Relaxed point defects in InRhSc2 (Fm-3m)

Each is one defect in a periodic cell, named by the atoms that it adds and removes. Nearby atoms may have rearranged, and its site needn't be the most stable one. Unless it was free, the lattice is the bulk crystal's, which may come from another functional.

One In vacancy (In11Rh12Sc24), relaxed in r2SCAN:
47
Lattice="0 6.7648 -6.7648 0 -6.7648 -6.7648 -10.1471 0 10.1471" pbc="T T T"
Rh -0.006 0 -10.124
Sc -1.708 -1.699 -8.479
Sc -1.708 1.699 -8.479
In -3.332 -3.416 -6.762
Rh 0 -3.363 -6.765
Rh -3.391 0 -6.762
In 0 0 -6.765
In -3.332 3.416 -6.762
Rh 0 3.363 -6.765
In -6.762 0 -6.722
Sc -1.586 -5.174 -5.166
Sc -1.586 5.174 -5.166
Sc -5.062 -1.712 -5.077
Sc -5.062 1.712 -5.077
Sc -1.703 -1.695 -5.046
Sc -1.703 1.695 -5.046
Rh -3.371 -3.384 -3.385
In 0 -3.382 -3.382
Rh -6.745 0 -3.377
Rh -3.371 3.384 -3.385
In 0 3.382 -3.382
In -3.402 0 -3.336
Sc -8.564 -1.589 -1.783
Sc -8.564 1.589 -1.783
Sc -5.074 -5.063 -1.691
Sc -5.074 -1.727 -1.691
Sc -5.074 1.727 -1.691
Sc -5.074 5.063 -1.691
Sc -1.583 -1.589 -1.599
Sc -1.583 1.589 -1.599
Rh -6.777 -3.384 0.003
In -6.746 0 -0.046
Rh -3.402 0 -0.006
Rh -6.777 3.384 0.003
Sc -8.444 -1.695 1.664
Sc -5.085 -1.712 1.695
Sc -8.444 1.695 1.664
Sc -5.085 1.712 1.695
Sc -8.561 -5.174 1.784
Sc -8.561 5.174 1.784
In -3.385 0 3.34
In -6.816 -3.416 3.379
Rh -6.756 0 3.38
In -6.816 3.416 3.379
Sc -8.44 -1.699 5.097
Sc -8.44 1.699 5.097
Rh -10.141 0 6.742
